Relaxed structures: I4/mmm Ca4Sb2O(001) on Pnnm CaCl2(100)

6 cells of Ca4Sb2O(001) on 5 of CaCl2(100), with [2-10] along [012]; the film is strained by +3.1% and −1.0% in the plane and −0.3% along its normal. The learned potential PET-MAD placed the film on the substrate, for up to three pairs of terminations. DFT then relaxed up to 6 Å on each side of the interface, with the rest of the substrate held and the rest of the film rigid, and the same atoms of each slab alone.

The interface (102 Ca, 60 Cl, 18 O and 36 Sb atoms), relaxed in r2SCAN+rVV10:
216
Lattice="-8.2848 6.4713 0 -4.1424 -12.9426 0 0 0 56" pbc="T T F"
Cl -4.146 -10.259 7.06
Cl -8.288 -3.788 7.06
Cl -4.146 -3.788 7.06
Cl -8.288 2.683 7.06
Cl -4.146 2.683 7.06
Ca -6.217 -9.77 8.631
Ca -10.359 -3.299 8.631
Ca -6.217 -3.299 8.631
Ca -2.074 -3.299 8.631
Ca -6.217 3.172 8.631
Cl -8.286 -8.698 10.146
Cl -4.144 -8.698 10.146
Cl -8.287 -2.227 10.146
Cl -4.144 -2.227 10.146
Cl -8.287 4.245 10.146
Cl -10.358 -5.539 10.185
Cl -6.215 -5.539 10.185
Cl -2.073 -5.539 10.185
Cl -6.215 0.932 10.185
Cl -2.073 0.932 10.185
Ca -8.287 -6.491 11.728
Ca -4.145 -6.491 11.728
Ca -8.287 -0.02 11.728
Ca -4.145 -0.02 11.728
Ca -8.287 6.452 11.728
Cl -10.356 -7.552 13.153
Cl -6.214 -7.552 13.153
Cl -10.356 -1.081 13.153
Cl -6.214 -1.081 13.153
Cl -2.071 -1.081 13.153
Cl -4.142 -10.788 13.409
Cl -8.285 -4.316 13.409
Cl -4.142 -4.316 13.409
Cl -8.285 2.155 13.409
Cl -4.142 2.155 13.409
Ca -6.214 -9.707 14.832
Ca -10.356 -3.236 14.832
Ca -6.214 -3.236 14.832
Ca -2.071 -3.236 14.832
Ca -6.214 3.236 14.832
Cl -8.285 -8.626 16.255
Cl -4.142 -8.626 16.255
Cl -8.285 -2.155 16.255
Cl -4.142 -2.155 16.255
Cl -8.285 4.316 16.255
Cl -10.356 -5.391 16.511
Cl -6.214 -5.391 16.511
Cl -2.071 -5.391 16.511
Cl -6.214 1.081 16.511
Cl -2.071 1.081 16.511
Ca -8.285 -6.471 17.934
Ca -4.142 -6.471 17.934
Ca -8.285 0 17.934
Ca -4.142 0 17.934
Ca 0 0 17.934
Cl -10.356 -7.552 19.357
Cl -6.214 -7.552 19.357
Cl -10.356 -1.081 19.357
Cl -6.214 -1.081 19.357
Cl -2.071 -1.081 19.357
Cl -4.142 -10.788 19.613
Cl -8.285 -4.316 19.613
Cl -4.142 -4.316 19.613
Cl -8.285 2.155 19.613
Cl -4.142 2.155 19.613
Ca -6.174 -9.73 21.047
Ca -2.143 -3.225 20.951
Ca -6.226 3.263 21.01
Ca -10.259 -3.248 21.087
Ca -6.196 -3.191 21.148
Cl -8.242 -1.589 22.164
Cl -8.428 4.411 22.29
Cl -4.051 -8.482 22.353
Cl -8.248 -8.663 22.486
Cl -4.039 -2.462 22.558
Cl -10.579 -5.495 22.779
Cl -2.334 1.163 22.912
Cl -6.876 -4.955 22.988
Cl -6.51 1.642 23.132
Ca -0.241 -0.22 24.176
Ca -8.62 -6.031 24.604
Ca -7.64 -0.358 24.619
Ca -4.21 2.377 24.595
Cl -2.005 -5.77 24.711
Ca -3.514 -8.102 24.988
Cl -9.136 -2.738 25.135
Cl -4.842 -0.29 25.098
Cl -6.21 4.639 25.066
Cl -4.304 -10.714 25.247
Cl -6.349 -7.587 25.172
Ca -2.373 -4.793 27.284
Ca -4.442 -0.569 27.686
Ca -6.526 3.883 27.683
Ca -4.439 -11.25 27.814
Ca -6.452 -6.953 27.777
Ca -8.57 -2.714 27.767
Sb -7.595 -10.235 27.94
Sb -1.306 -1.532 27.865
Sb -7.594 0.571 27.913
Sb -9.558 -5.859 27.975
Sb -5.444 -3.761 27.994
Sb -3.393 -8.002 28.102
O -4.437 -11.276 30.23
Ca -8.582 -8.052 30.248
Ca -3.387 -2.68 30.24
O -4.438 -0.505 30.232
Ca -5.493 1.65 30.219
Ca -8.604 2.737 30.218
O -6.521 3.825 30.193
Ca -5.48 -9.112 30.29
Ca -11.685 -6.971 30.251
O -6.502 -6.978 30.268
Ca -4.401 -5.851 30.281
Ca -7.515 -4.814 30.283
Ca -10.632 -3.718 30.299
O -8.57 -2.651 30.257
Ca -6.496 -1.59 30.265
Ca -9.607 -0.45 30.264
Ca -2.386 0.572 30.252
O -2.35 -4.791 30.451
Sb -7.54 -10.199 32.493
Sb -3.397 -8.042 32.493
Sb -9.611 -5.885 32.493
Sb -5.469 -3.728 32.493
Sb -1.326 -1.571 32.493
Sb -7.54 0.586 32.493
Ca -4.433 -11.279 32.911
Ca -6.504 -6.965 32.911
Ca -2.362 -4.808 32.911
Ca -8.575 -2.651 32.911
Ca -4.433 -0.493 32.911
Ca -6.504 3.821 32.911
Ca -7.54 -10.199 35.67
Ca -3.398 -8.042 35.67
Ca -9.611 -5.885 35.67
Ca -5.469 -3.728 35.67
Ca -1.327 -1.571 35.67
Ca -7.54 0.586 35.67
Sb -4.434 -11.279 36.088
Sb -6.505 -6.965 36.088
Sb -2.362 -4.808 36.088
Sb -8.576 -2.65 36.088
Sb -4.434 -0.493 36.088
Sb -6.505 3.821 36.088
O -7.54 -10.199 38.34
Ca -5.468 -9.122 38.341
Ca -8.577 -8.043 38.342
O -3.398 -8.042 38.34
Ca -11.682 -6.964 38.341
O -9.611 -5.885 38.34
Ca -4.434 -5.886 38.342
Ca -7.54 -4.807 38.341
Ca -10.648 -3.729 38.342
O -5.469 -3.728 38.34
Ca -3.397 -2.65 38.341
Ca -6.506 -1.572 38.342
O -1.327 -1.571 38.34
Ca -9.611 -0.493 38.341
O -7.54 0.586 38.34
Ca -2.363 0.586 38.342
Ca -5.468 1.664 38.341
Ca -8.577 2.743 38.342
Sb -4.433 -11.278 40.594
Sb -6.504 -6.964 40.594
Sb -2.362 -4.807 40.594
Sb -8.575 -2.65 40.594
Sb -4.433 -0.493 40.594
Sb -6.504 3.822 40.594
Ca -7.54 -10.2 41.011
Ca -3.397 -8.043 41.011
Ca -9.611 -5.886 41.011
Ca -5.468 -3.729 41.011
Ca -1.326 -1.572 41.011
Ca -7.54 0.585 41.011
Ca -4.434 -11.278 43.771
Ca -6.505 -6.964 43.771
Ca -2.362 -4.807 43.771
Ca -8.576 -2.65 43.771
Ca -4.434 -0.493 43.771
Ca -6.505 3.822 43.771
Sb -7.541 -10.2 44.189
Sb -3.398 -8.043 44.189
Sb -9.612 -5.886 44.189
Sb -5.469 -3.729 44.189
Sb -1.327 -1.572 44.189
Sb -7.541 0.585 44.189
Ca -5.468 -9.123 46.443
Ca -8.575 -8.046 46.436
Ca -11.682 -6.966 46.443
Ca -4.433 -5.889 46.436
Ca -7.539 -4.809 46.443
Ca -10.647 -3.732 46.436
Ca -3.397 -2.652 46.443
Ca -6.504 -1.575 46.436
Ca -9.61 -0.495 46.443
Ca -2.362 0.582 46.436
Ca -5.468 1.663 46.443
Ca -8.575 2.739 46.436
O -4.433 -11.28 46.494
O -6.504 -6.966 46.494
O -2.361 -4.809 46.494
O -8.575 -2.652 46.494
O -4.433 -0.494 46.494
O -6.504 3.82 46.494
Sb -7.541 -10.201 48.713
Sb -3.398 -8.044 48.713
Sb -9.612 -5.887 48.713
Sb -5.47 -3.73 48.713
Sb -1.327 -1.573 48.713
Sb -7.541 0.584 48.713
Ca -4.432 -11.28 48.94
Ca -6.504 -6.966 48.94
Ca -2.361 -4.809 48.94
Ca -8.575 -2.652 48.94
Ca -4.432 -0.495 48.94
Ca -6.504 3.819 48.94

The strained slab of I4/mmm Ca4Sb2O(001) alone (72 Ca, 18 O and 36 Sb atoms), relaxed in r2SCAN+rVV10:
126
Lattice="-8.2848 6.4713 0 -4.1424 -12.9426 0 0 0 34.56" pbc="T T F"
Ca -4.432 -11.278 6.671
Ca -6.504 -6.963 6.671
Ca -2.359 -4.809 6.672
Ca -8.575 -2.65 6.671
Ca -4.433 -0.492 6.671
Ca -6.502 3.821 6.67
Sb -7.538 -10.199 6.903
Sb -3.397 -8.041 6.902
Sb -9.611 -5.884 6.903
Sb -5.468 -3.728 6.903
Sb -1.327 -1.571 6.902
Sb -7.539 0.586 6.903
O -4.432 -11.278 9.117
O -6.503 -6.963 9.118
O -2.36 -4.807 9.119
O -8.573 -2.649 9.12
O -4.431 -0.493 9.119
O -6.504 3.822 9.118
Ca -5.467 -9.121 9.177
Ca -8.573 -8.044 9.183
Ca -11.682 -6.964 9.178
Ca -4.431 -5.885 9.183
Ca -7.538 -4.806 9.177
Ca -10.646 -3.728 9.183
Ca -3.395 -2.65 9.176
Ca -6.502 -1.573 9.184
Ca -9.608 -0.493 9.179
Ca -2.361 0.585 9.183
Ca -5.467 1.664 9.175
Ca -8.573 2.742 9.183
Sb -7.539 -10.197 11.442
Sb -3.397 -8.04 11.442
Sb -9.61 -5.883 11.442
Sb -5.468 -3.726 11.442
Sb -1.325 -1.569 11.442
Sb -7.539 0.588 11.442
Ca -4.432 -11.277 11.86
Ca -6.503 -6.962 11.86
Ca -2.361 -4.805 11.86
Ca -8.575 -2.648 11.86
Ca -4.432 -0.491 11.86
Ca -6.503 3.823 11.86
Ca -7.54 -10.197 14.62
Ca -3.397 -8.04 14.62
Ca -9.611 -5.883 14.62
Ca -5.468 -3.726 14.62
Ca -1.326 -1.569 14.62
Ca -7.54 0.588 14.62
Sb -4.433 -11.276 15.038
Sb -6.504 -6.962 15.038
Sb -2.362 -4.805 15.038
Sb -8.575 -2.648 15.038
Sb -4.433 -0.491 15.038
Sb -6.504 3.823 15.038
O -7.539 -10.197 17.289
Ca -5.468 -9.119 17.29
Ca -8.576 -8.04 17.291
O -3.397 -8.04 17.289
Ca -11.681 -6.962 17.29
O -9.611 -5.883 17.289
Ca -4.434 -5.883 17.291
Ca -7.539 -4.805 17.29
Ca -10.647 -3.726 17.291
O -5.468 -3.726 17.289
Ca -3.397 -2.648 17.29
Ca -6.505 -1.569 17.291
O -1.326 -1.569 17.289
Ca -9.61 -0.491 17.29
O -7.539 0.589 17.289
Ca -2.363 0.588 17.291
Ca -5.468 1.666 17.29
Ca -8.576 2.745 17.291
Sb -4.432 -11.276 19.543
Sb -6.503 -6.961 19.543
Sb -2.361 -4.804 19.543
Sb -8.575 -2.647 19.543
Sb -4.432 -0.49 19.543
Sb -6.503 3.824 19.543
Ca -7.539 -10.198 19.96
Ca -3.397 -8.041 19.96
Ca -9.61 -5.884 19.96
Ca -5.468 -3.727 19.96
Ca -1.325 -1.57 19.96
Ca -7.539 0.588 19.96
Ca -4.433 -11.276 22.72
Ca -6.504 -6.961 22.72
Ca -2.362 -4.804 22.72
Ca -8.575 -2.647 22.72
Ca -4.433 -0.49 22.72
Ca -6.504 3.824 22.72
Sb -7.54 -10.198 23.138
Sb -3.397 -8.041 23.138
Sb -9.611 -5.884 23.138
Sb -5.469 -3.727 23.138
Sb -1.326 -1.569 23.138
Sb -7.54 0.588 23.138
O -4.432 -11.278 25.443
Ca -5.467 -9.121 25.392
Ca -8.575 -8.044 25.385
Ca -11.681 -6.963 25.392
O -6.503 -6.963 25.443
Ca -4.432 -5.887 25.385
Ca -7.538 -4.806 25.392
O -2.361 -4.806 25.443
Ca -10.646 -3.73 25.385
O -8.574 -2.649 25.443
Ca -3.396 -2.649 25.392
Ca -6.503 -1.573 25.385
Ca -9.61 -0.492 25.392
O -4.432 -0.492 25.443
Ca -2.361 0.585 25.385
Ca -5.467 1.665 25.392
Ca -8.575 2.742 25.385
O -6.503 3.822 25.443
Sb -7.54 -10.199 27.662
Sb -3.398 -8.042 27.662
Sb -9.611 -5.885 27.662
Sb -5.469 -3.728 27.662
Sb -1.327 -1.571 27.662
Sb -7.54 0.587 27.662
Ca -4.432 -11.278 27.89
Ca -6.503 -6.964 27.89
Ca -2.361 -4.807 27.89
Ca -8.574 -2.649 27.89
Ca -4.432 -0.492 27.89
Ca -6.503 3.822 27.89
